Relaxed surfaces of Hf3C2Tl2 (R-3m)

Miller indices refer to the conventional cell with roughly a = 3.3 Å, c = 39.5 Å. A slab's termination, or an adsorbate's site, needn't be the most stable one. Unless it was free, the lattice is the bulk crystal's, which may come from another functional.

A (0001) slab with H added as an adsorbate (C6HHf9Tl6), relaxed in r2SCAN with the first 15 atoms held:
22
Lattice="0 5.796 0 -5.0195 2.898 0 0 0 25.0547" pbc="T T F"
Tl 0 0 6.196
Tl -1.673 2.898 6.196
Tl -3.346 5.796 6.196
Hf -3.346 1.932 8.767
Hf 0 1.932 8.767
Hf -1.673 4.83 8.767
C -1.673 0.966 9.895
C -3.346 3.864 9.895
C 0 3.864 9.895
Hf 0 0 11.277
Hf -1.673 2.898 11.277
Hf -3.346 5.796 11.277
C -3.346 1.932 12.66
C 0 1.932 12.66
C -1.673 4.83 12.66
Hf -1.673 0.968 13.787
Hf -3.345 3.863 13.787
Hf -0.002 3.863 13.787
Tl -5.018 2.897 16.326
Tl -1.673 2.898 16.283
Tl -3.345 5.795 16.326
H -1.672 2.897 18.014

A (0001) slab with H added as an adsorbate (C6HHf9Tl6), relaxed in r2SCAN with the first 15 atoms held:
22
Lattice="0 5.796 0 -5.0195 2.898 0 0 0 25.0547" pbc="T T F"
Tl 0 0 6.196
Tl -1.673 2.898 6.196
Tl -3.346 5.796 6.196
Hf -3.346 1.932 8.767
Hf 0 1.932 8.767
Hf -1.673 4.83 8.767
C -1.673 0.966 9.895
C -3.346 3.864 9.895
C 0 3.864 9.895
Hf 0 0 11.277
Hf -1.673 2.898 11.277
Hf -3.346 5.796 11.277
C -3.346 1.932 12.66
C 0 1.932 12.66
C -1.673 4.83 12.66
Hf -1.674 0.967 13.797
Hf -3.346 3.864 13.783
Hf 0 3.864 13.783
H -1.686 0.974 15.718
Tl -4.911 2.835 16.552
Tl -1.673 3.03 16.587
Tl -3.46 5.73 16.587

A (0001) slab with H added as an adsorbate (C6HHf9Tl6), relaxed in r2SCAN with the first 15 atoms held:
22
Lattice="0 5.796 0 -5.0195 2.898 0 0 0 25.0547" pbc="T T F"
Tl 0 0 6.196
Tl -1.673 2.898 6.196
Tl -3.346 5.796 6.196
Hf -3.346 1.932 8.767
Hf 0 1.932 8.767
Hf -1.673 4.83 8.767
C -1.673 0.966 9.895
C -3.346 3.864 9.895
C 0 3.864 9.895
Hf 0 0 11.277
Hf -1.673 2.898 11.277
Hf -3.346 5.796 11.277
C -3.346 1.932 12.66
C 0 1.932 12.66
C -1.673 4.83 12.66
Hf -1.703 0.983 13.817
Hf -3.346 3.83 13.817
Hf -4.99 6.779 13.817
H -3.346 1.932 14.943
Tl -0.103 0.06 16.598
Tl -1.57 2.958 16.598
Tl -3.346 5.677 16.598
